Relaxed structures from a DFT study of an adatom of Na on free-standing monolayer 2H-MoTe2

They can include metastable forms and reference structures, such as a clean host or a free molecule. Learned potentials proposed many of the starting structures, and made any amorphous part.

A slab (Mo36NaTe72, charge -2, net moment 1 μB), relaxed in r2SCAN+rVV10:
109
Lattice="21.2375 0 0 -10.6187 18.3922 0 0 0 20" pbc="T T F"
Te 3.606 2.104 7.123
Te 7.09 2.048 7.246
Te 10.614 2.034 7.244
Te 14.144 2.033 7.247
Te 17.656 2.012 7.197
Te 8.854 5.109 7.241
Te 12.39 5.103 7.243
Te -3.532 8.171 7.243
Te 0.004 8.208 7.218
Te 3.536 8.19 7.24
Te 7.072 8.174 7.239
Te 10.618 8.169 7.245
Te 14.163 8.171 7.247
Te -5.306 11.243 7.246
Te -1.765 11.24 7.245
Te 1.77 11.249 7.239
Te 5.297 11.236 7.239
Te 8.832 11.224 7.249
Te 12.376 11.239 7.25
Te -3.507 14.285 7.206
Te 0.003 14.306 7.244
Te 3.531 14.302 7.237
Te 7.061 14.292 7.247
Te 10.563 14.262 7.19
Te -1.774 17.361 7.241
Te 1.761 17.362 7.238
Te 0.041 2.1 7.333
Te -1.751 5.106 7.27
Te 1.777 5.145 7.254
Te 5.321 5.118 7.258
Te 15.932 5.09 7.255
Te -7.084 14.314 7.275
Te -8.799 17.357 7.315
Te -5.323 17.368 7.293
Te 5.299 17.361 7.253
Te 8.855 17.362 7.267
Mo 7.112 0.013 9.036
Mo 17.667 0.016 9.043
Mo 3.586 0.231 9.04
Mo 15.924 3.025 9.041
Mo 19.31 3.037 9.041
Mo 2.004 3.101 9.039
Mo 5.306 3.053 9.042
Mo 8.859 3.071 9.037
Mo 12.378 3.059 9.037
Mo 7.098 6.143 9.037
Mo 10.622 6.125 9.036
Mo 14.155 6.123 9.035
Mo 17.692 6.137 9.035
Mo 0.014 6.221 9.038
Mo 3.553 6.167 9.037
Mo -5.301 9.195 9.034
Mo -1.754 9.199 9.035
Mo 1.758 9.215 9.035
Mo 5.308 9.202 9.035
Mo 8.838 9.181 9.036
Mo 12.385 9.19 9.035
Mo 7.056 12.246 9.037
Mo 14.154 12.239 9.035
Mo -3.523 12.273 9.035
Mo 0.006 12.265 9.035
Mo 3.534 12.267 9.036
Mo 10.588 12.263 9.041
Mo 12.256 15.199 9.04
Mo -5.217 15.257 9.038
Mo -1.773 15.31 9.036
Mo 1.773 15.325 9.036
Mo 5.289 15.313 9.039
Mo 8.845 15.264 9.041
Mo -0.001 18.378 9.035
Mo 3.517 18.381 9.038
Mo 10.61 18.372 9.049
Te 0.04 2.14 10.725
Te -8.763 17.335 10.745
Te 7.095 2.046 10.83
Te 10.615 2.033 10.827
Te 14.139 2.033 10.829
Te -1.757 5.118 10.805
Te 5.322 5.124 10.818
Te 8.855 5.109 10.831
Te 12.39 5.104 10.829
Te 15.93 5.096 10.819
Te 1.781 5.156 10.821
Te -3.533 8.174 10.825
Te 3.536 8.193 10.83
Te 7.072 8.175 10.833
Te 10.618 8.169 10.826
Te 14.164 8.172 10.822
Te -5.305 11.24 10.822
Te -1.765 11.24 10.824
Te 1.769 11.249 10.831
Te 5.295 11.235 10.832
Te 8.829 11.22 10.827
Te 12.38 11.235 10.823
Te -7.079 14.302 10.799
Te 0.003 14.305 10.826
Te 3.528 14.3 10.835
Te 7.055 14.284 10.829
Te 8.826 17.344 10.803
Te -5.311 17.368 10.782
Te -1.771 17.36 10.83
Te 1.758 17.361 10.834
Te 5.287 17.359 10.825
Te 17.651 2.016 10.887
Te 0.003 8.213 10.854
Te -3.504 14.282 10.867
Te 10.563 14.255 10.893
Te 3.607 2.106 10.96
Na 0.102 0.083 12.877

A slab (Mo36NaTe72, charge -2, net moment 1 μB), relaxed in r2SCAN+rVV10:
109
Lattice="21.2375 0 0 -10.6187 18.3922 0 0 0 20" pbc="T T F"
Te 3.619 2.09 7.109
Te 17.639 2.012 7.206
Te -0.001 8.216 7.219
Te -3.504 14.284 7.219
Te 10.562 14.271 7.206
Te 7.086 2.049 7.266
Te 10.61 2.034 7.257
Te 14.137 2.034 7.263
Te 0.027 2.099 7.333
Te -1.759 5.099 7.291
Te 1.762 5.107 7.304
Te 5.317 5.113 7.266
Te 8.85 5.11 7.254
Te 12.383 5.105 7.258
Te 15.923 5.094 7.266
Te -3.534 8.173 7.259
Te 3.529 8.178 7.254
Te 7.066 8.172 7.257
Te 10.612 8.172 7.258
Te 14.159 8.175 7.264
Te -5.308 11.246 7.259
Te -1.768 11.241 7.259
Te 1.769 11.243 7.257
Te 5.295 11.234 7.251
Te 8.829 11.226 7.263
Te 12.373 11.244 7.266
Te -7.082 14.32 7.291
Te 0.002 14.303 7.257
Te 3.529 14.3 7.252
Te 7.059 14.295 7.262
Te -8.788 17.367 7.333
Te -5.315 17.365 7.304
Te -1.772 17.36 7.254
Te 1.757 17.361 7.252
Te 5.29 17.359 7.262
Te 8.855 17.374 7.291
Mo -5.303 9.2 9.049
Mo -1.752 9.202 9.05
Mo 5.296 9.201 9.05
Mo -3.526 12.274 9.05
Mo 0.004 12.264 9.049
Mo 3.536 12.264 9.05
Mo 1.77 15.323 9.05
Mo -0.003 18.379 9.05
Mo 0.004 0.003 9.063
Mo 7.114 0.008 9.051
Mo 17.645 0.022 9.056
Mo 3.612 0.245 9.054
Mo 2.018 3.005 9.054
Mo 15.916 3.033 9.056
Mo 19.301 3.012 9.055
Mo 5.289 3.054 9.057
Mo 8.859 3.074 9.051
Mo 12.37 3.061 9.051
Mo 7.091 6.135 9.051
Mo 10.616 6.13 9.05
Mo 14.149 6.124 9.05
Mo 17.678 6.137 9.05
Mo 3.563 6.157 9.051
Mo -0.009 6.252 9.053
Mo 1.753 9.205 9.05
Mo 8.835 9.183 9.051
Mo 12.377 9.193 9.05
Mo 7.053 12.247 9.051
Mo 14.154 12.242 9.05
Mo 10.584 12.268 9.056
Mo 12.259 15.209 9.055
Mo -5.21 15.259 9.053
Mo -1.771 15.309 9.05
Mo 5.287 15.314 9.052
Mo 8.841 15.272 9.056
Mo 3.514 18.378 9.051
Te 7.091 2.047 10.84
Te 10.61 2.033 10.844
Te 14.132 2.033 10.841
Te 0.026 2.14 10.755
Te -1.767 5.11 10.813
Te 1.768 5.118 10.801
Te 5.318 5.119 10.84
Te 8.851 5.111 10.847
Te 12.383 5.106 10.843
Te 15.921 5.099 10.837
Te -3.535 8.175 10.839
Te 3.53 8.181 10.846
Te 7.065 8.173 10.843
Te 10.613 8.172 10.843
Te 14.16 8.176 10.835
Te -5.307 11.244 10.839
Te -1.768 11.241 10.84
Te 1.769 11.244 10.842
Te 5.293 11.233 10.848
Te 8.826 11.222 10.841
Te 12.377 11.239 10.837
Te -7.077 14.308 10.813
Te 0.003 14.303 10.842
Te 3.526 14.298 10.849
Te 7.052 14.287 10.843
Te -8.752 17.345 10.755
Te -5.303 17.365 10.801
Te -1.77 17.36 10.846
Te 1.755 17.36 10.848
Te 5.28 17.357 10.843
Te 8.824 17.356 10.806
Te 17.634 2.015 10.905
Te -0.001 8.22 10.883
Te -3.501 14.282 10.883
Te 10.562 14.265 10.905
Te 3.62 2.09 11.004
Na 0.108 0.061 12.891

A slab (Mo36NaTe72, charge -2, net moment 3 μB), relaxed in r2SCAN+rVV10:
109
Lattice="21.2375 0 0 -10.6187 18.3922 0 0 0 20" pbc="T T F"
Te 3.604 2.08 7.12
Te 7.085 2.047 7.243
Te 10.611 2.035 7.231
Te 14.137 2.034 7.235
Te 17.647 2.019 7.188
Te 5.315 5.112 7.243
Te 8.848 5.109 7.23
Te 12.383 5.105 7.233
Te 15.921 5.094 7.243
Te -3.537 8.174 7.235
Te -0.001 8.201 7.207
Te 3.531 8.179 7.23
Te 7.068 8.171 7.231
Te 10.612 8.171 7.234
Te 14.156 8.173 7.232
Te -5.308 11.242 7.235
Te -1.767 11.241 7.231
Te 1.768 11.242 7.232
Te 5.296 11.235 7.23
Te 8.83 11.226 7.235
Te 12.372 11.241 7.243
Te -3.516 14.29 7.207
Te 0.002 14.302 7.232
Te 3.531 14.3 7.226
Te 7.068 14.299 7.242
Te 10.572 14.273 7.188
Te -1.77 17.36 7.23
Te 1.759 17.361 7.229
Te 5.299 17.363 7.242
Te 0.02 2.097 7.31
Te -1.766 5.109 7.251
Te 1.763 5.118 7.262
Te -7.077 14.307 7.251
Te -8.792 17.361 7.311
Te -5.304 17.36 7.262
Te 8.857 17.375 7.252
Mo 7.108 0 9.026
Mo 17.669 0.021 9.031
Mo 3.629 0.191 9.03
Mo 1.98 3.046 9.03
Mo 15.914 3.029 9.03
Mo 19.304 3.049 9.028
Mo 5.292 3.055 9.032
Mo 8.861 3.072 9.026
Mo 12.372 3.059 9.026
Mo 7.09 6.138 9.027
Mo 10.614 6.128 9.025
Mo 14.148 6.129 9.024
Mo 17.683 6.135 9.024
Mo -0.011 6.214 9.028
Mo 3.554 6.154 9.026
Mo -1.753 9.203 9.024
Mo 1.754 9.203 9.025
Mo 5.301 9.198 9.025
Mo 8.835 9.185 9.026
Mo 12.382 9.188 9.024
Mo 15.925 9.194 9.022
Mo 7.059 12.246 9.026
Mo 14.155 12.246 9.024
Mo -3.525 12.272 9.023
Mo 0.002 12.262 9.024
Mo 3.535 12.266 9.025
Mo 10.581 12.267 9.03
Mo 12.293 15.193 9.028
Mo -5.243 15.275 9.028
Mo -1.771 15.309 9.024
Mo 1.771 15.32 9.025
Mo 5.288 15.314 9.028
Mo 8.853 15.29 9.031
Mo -0.002 18.384 9.025
Mo 3.517 18.382 9.026
Mo 10.607 18.385 9.039
Te 0.018 2.138 10.727
Te -8.758 17.338 10.727
Te 7.091 2.045 10.813
Te 10.612 2.034 10.82
Te 14.133 2.034 10.818
Te -1.773 5.12 10.801
Te 1.768 5.129 10.793
Te 5.316 5.118 10.813
Te 8.85 5.109 10.821
Te 12.383 5.106 10.816
Te 15.92 5.1 10.808
Te -3.538 8.176 10.81
Te -0.002 8.206 10.843
Te 3.531 8.181 10.819
Te 7.068 8.173 10.82
Te 10.613 8.171 10.816
Te 14.158 8.174 10.815
Te -5.307 11.24 10.81
Te -1.767 11.241 10.816
Te 1.767 11.243 10.816
Te 5.294 11.233 10.82
Te 8.828 11.222 10.818
Te 12.377 11.237 10.808
Te -7.071 14.296 10.801
Te -3.513 14.287 10.842
Te 0.002 14.301 10.816
Te 3.528 14.298 10.824
Te 7.061 14.29 10.813
Te -5.292 17.358 10.793
Te -1.767 17.359 10.819
Te 1.757 17.36 10.82
Te 5.288 17.362 10.813
Te 8.827 17.357 10.798
Te 17.642 2.024 10.872
Te 3.605 2.081 10.944
Te 10.574 14.266 10.872
Na 0.124 0.071 12.88

A slab (Mo36NaTe72, charge -2, net moment 1 μB), relaxed in r2SCAN+rVV10:
109
Lattice="21.2375 0 0 -10.6187 18.3922 0 0 0 20" pbc="T T F"
Te 10.643 14.215 7.123
Te 10.615 2.039 7.246
Te 3.532 2.096 7.193
Te 14.166 2.052 7.249
Te 17.692 2.113 7.19
Te -1.771 5.131 7.243
Te 1.768 5.123 7.25
Te 5.308 5.125 7.245
Te 8.844 5.109 7.24
Te 12.386 5.11 7.244
Te 15.925 5.129 7.248
Te -3.534 8.184 7.237
Te 0.003 8.182 7.236
Te 3.539 8.185 7.234
Te 7.074 8.182 7.244
Te 10.618 8.168 7.24
Te 14.163 8.177 7.236
Te -5.291 11.231 7.239
Te -1.76 11.234 7.236
Te 1.77 11.236 7.243
Te 5.305 11.247 7.238
Te 8.848 11.227 7.244
Te -7.047 14.273 7.247
Te -3.511 14.283 7.218
Te -0.001 14.3 7.243
Te 3.507 14.285 7.204
Te -1.776 17.364 7.24
Te 1.773 17.364 7.246
Te -0.011 2.043 7.265
Te 7.061 2.048 7.254
Te 12.392 11.222 7.259
Te 7.087 14.319 7.296
Te -8.821 17.301 7.335
Te 8.815 17.332 7.315
Te -5.324 17.353 7.27
Te 5.323 17.369 7.275
Mo -0.011 0.022 9.049
Mo 7.088 -0.001 9.034
Mo 14.144 0.014 9.035
Mo 3.591 0.152 9.038
Mo 17.657 0.177 9.04
Mo 1.798 3.086 9.04
Mo 5.276 3.088 9.039
Mo 8.844 3.071 9.034
Mo 12.388 3.069 9.034
Mo 15.946 3.09 9.04
Mo 19.418 3.105 9.04
Mo 7.08 6.14 9.034
Mo 10.613 6.128 9.034
Mo 14.153 6.146 9.035
Mo -3.537 6.156 9.035
Mo -0.002 6.153 9.036
Mo 3.542 6.156 9.035
Mo -5.302 9.191 9.033
Mo -1.761 9.198 9.033
Mo 1.769 9.192 9.033
Mo 5.297 9.204 9.034
Mo 8.851 9.185 9.035
Mo 12.393 9.169 9.035
Mo -7.05 12.23 9.035
Mo 7.075 12.223 9.036
Mo -3.514 12.258 9.033
Mo -0.001 12.254 9.033
Mo 3.53 12.272 9.034
Mo 10.61 12.267 9.041
Mo 12.315 15.095 9.039
Mo 9.035 15.169 9.04
Mo -5.244 15.262 9.037
Mo -1.774 15.312 9.033
Mo 1.773 15.304 9.034
Mo 5.201 15.28 9.039
Mo -0.005 18.383 9.032
Te -8.784 17.282 10.72
Te 8.778 17.313 10.746
Te 7.067 2.047 10.816
Te 10.615 2.038 10.82
Te -0.01 2.079 10.803
Te 14.16 2.052 10.823
Te -1.774 5.142 10.83
Te 1.772 5.134 10.823
Te 5.31 5.13 10.827
Te 8.844 5.109 10.827
Te 12.386 5.11 10.824
Te 15.923 5.134 10.825
Te -3.534 8.187 10.83
Te 0.003 8.185 10.832
Te 3.539 8.188 10.833
Te 7.073 8.182 10.824
Te 10.618 8.166 10.829
Te 14.164 8.178 10.832
Te -5.289 11.229 10.828
Te -1.76 11.234 10.83
Te 1.769 11.236 10.823
Te 5.303 11.245 10.83
Te 8.844 11.222 10.83
Te 12.397 11.218 10.815
Te -7.04 14.264 10.826
Te -0.002 14.3 10.823
Te 7.082 14.307 10.779
Te -5.311 17.353 10.801
Te -1.774 17.364 10.825
Te 1.77 17.364 10.821
Te 5.309 17.37 10.799
Te 3.538 2.098 10.885
Te 17.686 2.116 10.891
Te -3.508 14.281 10.85
Te 3.502 14.283 10.868
Te 10.644 14.212 10.96
Na 10.648 18.27 12.877

A slab (Mo36NaTe72, charge -2, net moment 1 μB), relaxed in r2SCAN+rVV10:
109
Lattice="21.2375 0 0 -10.6187 18.3922 0 0 0 20" pbc="T T F"
Te 3.623 2.066 7.122
Te 10.61 2.035 7.24
Te 17.627 2.012 7.19
Te 5.315 5.114 7.247
Te 8.848 5.111 7.243
Te 12.38 5.107 7.247
Te -3.539 8.172 7.248
Te -0.006 8.21 7.206
Te 3.526 8.174 7.241
Te 7.065 8.174 7.246
Te 10.61 8.176 7.244
Te 14.154 8.176 7.249
Te -5.313 11.244 7.244
Te -1.773 11.24 7.246
Te 1.766 11.239 7.246
Te 5.293 11.234 7.238
Te 8.828 11.23 7.248
Te -3.514 14.289 7.221
Te 0.002 14.297 7.24
Te 3.526 14.297 7.239
Te 10.565 14.281 7.196
Te -1.762 17.357 7.242
Te 1.755 17.358 7.241
Te 5.283 17.357 7.247
Te 7.089 2.046 7.261
Te 14.131 2.033 7.251
Te 0.009 2.091 7.315
Te -1.769 5.096 7.276
Te 1.757 5.094 7.296
Te 15.917 5.095 7.251
Te 12.369 11.249 7.257
Te -7.076 14.32 7.271
Te 7.06 14.298 7.253
Te -8.781 17.374 7.335
Te -5.277 17.356 7.253
Te 8.839 17.378 7.268
Mo 17.633 0.023 9.042
Mo 21.212 -0.001 9.049
Mo 3.688 0.181 9.04
Mo 1.992 2.982 9.04
Mo 15.909 3.034 9.042
Mo 19.285 3.009 9.041
Mo 5.292 3.066 9.043
Mo 8.866 3.073 9.039
Mo 12.365 3.059 9.038
Mo 7.085 6.134 9.038
Mo 10.611 6.134 9.038
Mo 14.147 6.127 9.038
Mo 17.672 6.134 9.037
Mo -0.019 6.245 9.039
Mo 3.565 6.152 9.037
Mo -5.31 9.2 9.036
Mo -1.756 9.202 9.037
Mo 1.75 9.198 9.037
Mo 5.292 9.201 9.036
Mo 8.835 9.188 9.038
Mo 12.375 9.194 9.038
Mo 7.053 12.245 9.038
Mo 14.157 12.25 9.037
Mo -3.535 12.27 9.037
Mo 0 12.263 9.036
Mo 3.535 12.262 9.037
Mo 10.577 12.276 9.043
Mo 12.28 15.2 9.041
Mo -5.229 15.296 9.04
Mo -1.763 15.304 9.037
Mo 1.765 15.316 9.037
Mo 5.281 15.314 9.039
Mo 8.842 15.289 9.043
Mo -3.506 18.382 9.038
Mo 0 18.385 9.037
Mo 3.511 18.376 9.039
Te 0.008 2.133 10.744
Te -8.748 17.354 10.723
Te 7.093 2.045 10.819
Te 10.611 2.034 10.836
Te 14.127 2.033 10.828
Te -1.776 5.107 10.8
Te 1.764 5.104 10.78
Te 5.316 5.12 10.831
Te 8.848 5.111 10.833
Te 12.38 5.108 10.828
Te 15.916 5.1 10.825
Te -3.54 8.174 10.824
Te 3.526 8.176 10.832
Te 7.064 8.174 10.828
Te 10.61 8.176 10.831
Te 14.155 8.177 10.824
Te -5.312 11.242 10.828
Te -1.773 11.241 10.826
Te 1.766 11.239 10.827
Te 5.291 11.232 10.835
Te 8.825 11.227 10.83
Te 12.373 11.245 10.82
Te -7.07 14.309 10.806
Te 0.002 14.297 10.833
Te 3.524 14.295 10.836
Te 7.053 14.29 10.826
Te -5.266 17.355 10.825
Te -1.76 17.356 10.832
Te 1.753 17.357 10.834
Te 5.273 17.356 10.832
Te 8.81 17.361 10.803
Te 17.623 2.015 10.894
Te -0.006 8.214 10.869
Te -3.511 14.287 10.854
Te 10.566 14.276 10.888
Te 3.624 2.067 10.963
Na 0.119 0.043 12.878

A slab (Mo36NaTe72, charge +1), relaxed in HSE06:
109
Lattice="21.0747 0 0 -10.5374 18.2512 0 0 0 20" pbc="T T F"
Te 0.004 2.026 7.027
Te 3.514 2.026 7.025
Te 7.025 2.027 7.017
Te 10.536 2.027 7.015
Te 14.047 2.027 7.023
Te 17.558 2.026 7.026
Te -1.756 5.064 7.024
Te 1.757 5.068 7.019
Te 5.27 5.067 7.017
Te 8.78 5.067 7.017
Te 12.292 5.068 7.017
Te 15.804 5.068 7.018
Te -3.514 8.11 7.018
Te 0 8.109 7.018
Te 3.513 8.108 7.019
Te 7.026 8.108 7.022
Te 10.536 8.108 7.021
Te 14.048 8.109 7.019
Te 5.271 11.149 7.024
Te 8.781 11.146 7.028
Te 12.291 11.149 7.026
Te -5.272 11.154 7.022
Te -1.757 11.153 7.019
Te 1.759 11.154 7.021
Te -7.024 14.198 7.028
Te -3.513 14.196 7.019
Te -0.002 14.196 7.017
Te 3.511 14.198 7.026
Te 7.02 14.191 7.039
Te 10.543 14.191 7.039
Te -8.776 17.239 7.029
Te -5.268 17.238 7.023
Te -1.757 17.238 7.018
Te 1.754 17.238 7.021
Te 5.263 17.24 7.027
Te 8.781 17.243 7.042
Mo 0.015 0.005 8.824
Mo 3.516 -0.001 8.818
Mo 7.026 0.001 8.808
Mo 10.535 0.002 8.807
Mo 14.046 0 8.815
Mo 17.546 0.004 8.823
Mo 1.758 3.044 8.813
Mo 5.272 3.042 8.808
Mo 8.781 3.04 8.805
Mo 12.289 3.041 8.807
Mo 15.803 3.044 8.811
Mo 19.318 3.034 8.814
Mo 0.002 6.082 8.808
Mo 3.514 6.08 8.807
Mo 7.025 6.08 8.807
Mo 10.536 6.08 8.807
Mo 14.048 6.08 8.807
Mo 17.559 6.081 8.808
Mo -1.756 9.123 8.806
Mo 1.757 9.123 8.807
Mo 5.268 9.121 8.81
Mo 8.781 9.119 8.815
Mo 12.292 9.12 8.811
Mo 15.804 9.124 8.807
Mo -3.514 12.169 8.808
Mo 0 12.169 8.807
Mo 3.517 12.168 8.812
Mo 7.026 12.151 8.821
Mo 10.535 12.152 8.822
Mo 14.045 12.168 8.814
Mo -8.771 15.218 8.823
Mo -5.264 15.211 8.812
Mo -1.756 15.209 8.807
Mo 1.751 15.21 8.81
Mo 5.257 15.219 8.821
Mo 8.782 15.207 8.818
Te 0.007 2.041 10.605
Te 3.52 2.034 10.599
Te 7.028 2.029 10.596
Te 10.534 2.028 10.596
Te 14.042 2.034 10.597
Te 17.554 2.04 10.604
Te -1.757 5.072 10.595
Te 1.759 5.074 10.598
Te 5.27 5.068 10.597
Te 8.781 5.065 10.594
Te 12.291 5.068 10.595
Te 15.803 5.073 10.598
Te -3.512 8.111 10.595
Te -0.001 8.111 10.595
Te 3.509 8.106 10.596
Te 7.022 8.101 10.598
Te 10.539 8.1 10.599
Te 14.052 8.106 10.596
Te 5.26 11.139 10.602
Te 8.78 11.135 10.607
Te 12.301 11.138 10.603
Te -5.266 11.151 10.596
Te -1.756 11.152 10.593
Te 1.754 11.151 10.594
Te -7.01 14.194 10.603
Te -3.507 14.194 10.598
Te -0.005 14.194 10.597
Te 3.496 14.194 10.601
Te 7.009 14.185 10.584
Te 10.552 14.185 10.586
Te -8.766 17.244 10.61
Te -5.258 17.239 10.601
Te -1.756 17.238 10.595
Te 1.746 17.238 10.598
Te 5.252 17.245 10.609
Te 8.78 17.253 10.585
Na 8.785 15.206 12.985

A slab (Mo36NaTe72, net moment 1 μB), relaxed in HSE06:
109
Lattice="21.0747 0 0 -10.5374 18.2512 0 0 0 20" pbc="T T F"
Te 0.003 2.025 7.11
Te 3.513 2.025 7.116
Te 7.026 2.03 7.11
Te 10.537 2.028 7.108
Te 14.047 2.033 7.115
Te 17.558 2.059 7.086
Te -1.754 5.068 7.112
Te 1.762 5.072 7.107
Te 5.272 5.073 7.104
Te 8.781 5.073 7.107
Te 12.29 5.073 7.109
Te 15.803 5.076 7.105
Te -3.511 8.11 7.105
Te 0.001 8.109 7.1
Te 3.516 8.115 7.102
Te 7.028 8.125 7.123
Te 10.538 8.113 7.108
Te 14.054 8.107 7.104
Te -5.263 11.146 7.104
Te -1.76 11.146 7.101
Te 12.305 11.14 7.125
Te 1.754 11.151 7.12
Te 5.272 11.169 7.109
Te 8.789 11.164 7.115
Te -6.998 14.189 7.114
Te -3.509 14.188 7.107
Te -0.022 14.188 7.101
Te 3.453 14.177 7.063
Te 10.61 14.162 7.072
Te -8.77 17.226 7.124
Te -5.264 17.237 7.109
Te -1.762 17.237 7.105
Te 1.744 17.227 7.12
Te 5.254 17.251 7.126
Te 7.019 14.247 7.194
Te 8.773 17.237 7.159
Mo 0.035 0.018 8.908
Mo 7.024 -0.001 8.896
Mo 10.522 -0.002 8.896
Mo 14.027 0.01 8.902
Mo 17.524 0.093 8.907
Mo 1.754 3.049 8.897
Mo 5.27 3.049 8.896
Mo 8.783 3.046 8.895
Mo 12.289 3.049 8.896
Mo 19.316 3.038 8.899
Mo 15.814 3.058 8.898
Mo -3.516 6.086 8.893
Mo 0.006 6.088 8.892
Mo 3.52 6.089 8.893
Mo 7.025 6.084 8.896
Mo 10.533 6.09 8.897
Mo 14.05 6.087 8.895
Mo -5.267 9.123 8.894
Mo -1.753 9.122 8.891
Mo 1.755 9.111 8.892
Mo 5.254 9.141 8.898
Mo 8.8 9.137 8.904
Mo 12.302 9.104 8.9
Mo 7.029 12.133 8.908
Mo -7.004 12.161 8.902
Mo -3.511 12.156 8.894
Mo -0.019 12.166 8.893
Mo 3.514 12.183 8.9
Mo 10.552 12.165 8.911
Mo -8.747 15.185 8.91
Mo -5.251 15.209 8.9
Mo -1.764 15.208 8.895
Mo 1.728 15.176 8.898
Mo 5.092 15.203 8.905
Mo 8.956 15.155 8.908
Mo -7.011 18.244 8.904
Te 7.002 14.238 10.598
Te 8.771 17.258 10.637
Te 0.007 2.04 10.69
Te 3.516 2.033 10.681
Te 7.027 2.032 10.68
Te 10.536 2.028 10.682
Te 14.044 2.039 10.681
Te 17.555 2.074 10.715
Te -1.753 5.075 10.676
Te 1.762 5.078 10.68
Te 5.271 5.074 10.684
Te 8.78 5.072 10.683
Te 12.291 5.073 10.681
Te 15.804 5.08 10.685
Te -3.509 8.11 10.679
Te -0.001 8.109 10.683
Te 3.511 8.112 10.685
Te 7.023 8.118 10.674
Te 10.542 8.106 10.692
Te 14.06 8.104 10.688
Te -5.257 11.142 10.688
Te -1.759 11.144 10.684
Te 1.748 11.147 10.669
Te 12.315 11.129 10.681
Te 5.261 11.158 10.692
Te 8.787 11.154 10.697
Te -6.983 14.185 10.692
Te -3.504 14.186 10.684
Te -0.026 14.185 10.689
Te 3.441 14.172 10.738
Te 10.628 14.151 10.735
Te -8.762 17.233 10.688
Te -5.256 17.237 10.69
Te -1.761 17.236 10.685
Te 1.737 17.226 10.676
Te 5.243 17.255 10.682
Na 8.711 15.219 12.937

A slab (Mo36NaTe72, charge -1), relaxed in HSE06:
109
Lattice="21.0747 0 0 -10.5374 18.2512 0 0 0 20" pbc="T T F"
Te 3.643 1.97 7.078
Te 7.063 2.017 7.235
Te 10.554 2.019 7.204
Te 14.037 2.024 7.2
Te 17.518 2.032 7.174
Te 5.265 5.042 7.21
Te -1.807 5.11 7.184
Te 8.786 5.064 7.198
Te 12.285 5.072 7.213
Te 15.786 5.068 7.225
Te -3.512 8.143 7.221
Te -0.008 8.138 7.172
Te 3.504 8.083 7.192
Te 7.016 8.097 7.226
Te 10.534 8.117 7.21
Te 14.046 8.122 7.201
Te 1.767 11.14 7.226
Te 5.275 11.145 7.206
Te -5.265 11.171 7.207
Te -1.746 11.172 7.195
Te 8.786 11.159 7.207
Te 12.294 11.169 7.22
Te -7.014 14.213 7.204
Te -3.486 14.198 7.213
Te 0.024 14.194 7.204
Te 3.53 14.192 7.203
Te 7.039 14.199 7.216
Te 10.551 14.223 7.219
Te -5.207 17.22 7.206
Te -1.716 17.226 7.194
Te 1.771 17.229 7.208
Te 5.279 17.245 7.225
Te 8.793 17.267 7.207
Te -0.003 2.135 7.31
Te 1.7 4.991 7.327
Te -8.737 17.295 7.259
Mo 14.043 0.007 8.997
Mo 17.568 0.035 9.001
Mo 21.046 0.023 9
Mo 3.654 0.064 9.002
Mo 2.051 2.824 8.997
Mo 5.262 2.997 9.002
Mo 12.296 3.033 8.996
Mo 15.78 3.008 9
Mo 8.827 3.05 8.997
Mo 19.133 3.133 9.003
Mo 7.035 6.047 8.996
Mo 3.543 6.093 8.994
Mo 10.524 6.086 8.995
Mo 14.03 6.102 8.994
Mo 17.541 6.109 8.995
Mo -0.139 6.182 8.997
Mo 1.754 9.088 8.993
Mo 5.244 9.122 8.994
Mo 8.783 9.135 8.995
Mo 12.294 9.129 8.994
Mo 15.788 9.149 8.992
Mo -1.726 9.171 8.993
Mo -7.014 12.192 8.996
Mo -3.495 12.171 8.994
Mo 0 12.176 8.993
Mo 3.535 12.172 8.994
Mo 7.033 12.16 8.997
Mo 10.531 12.185 9
Mo -8.753 15.21 9.003
Mo -5.248 15.2 8.998
Mo -1.72 15.216 8.995
Mo 1.778 15.201 8.995
Mo 5.277 15.205 8.998
Mo 8.787 15.226 9.003
Mo -3.449 18.213 8.998
Mo 0.017 18.241 8.996
Te -0.002 2.166 10.655
Te 1.709 5.004 10.665
Te -8.72 17.284 10.726
Te 7.068 2.017 10.763
Te 10.555 2.019 10.788
Te 14.032 2.024 10.794
Te 17.513 2.035 10.827
Te 5.266 5.049 10.783
Te -1.813 5.123 10.811
Te 8.787 5.066 10.793
Te 12.286 5.074 10.776
Te 15.784 5.074 10.767
Te -3.513 8.146 10.764
Te -0.008 8.144 10.816
Te 3.504 8.085 10.794
Te 7.015 8.097 10.763
Te 10.535 8.116 10.779
Te 14.047 8.123 10.785
Te 1.766 11.139 10.76
Te 5.272 11.143 10.783
Te -5.262 11.168 10.779
Te -1.746 11.172 10.791
Te 8.783 11.154 10.787
Te 12.298 11.164 10.773
Te -7.006 14.203 10.793
Te -3.483 14.194 10.777
Te 0.024 14.191 10.784
Te 3.527 14.19 10.788
Te 7.031 14.191 10.78
Te 10.551 14.215 10.783
Te -5.198 17.217 10.791
Te -1.713 17.224 10.799
Te 1.769 17.227 10.783
Te 5.269 17.243 10.771
Te 8.774 17.255 10.776
Te 3.642 1.974 10.924
Na 0.059 0.209 12.922
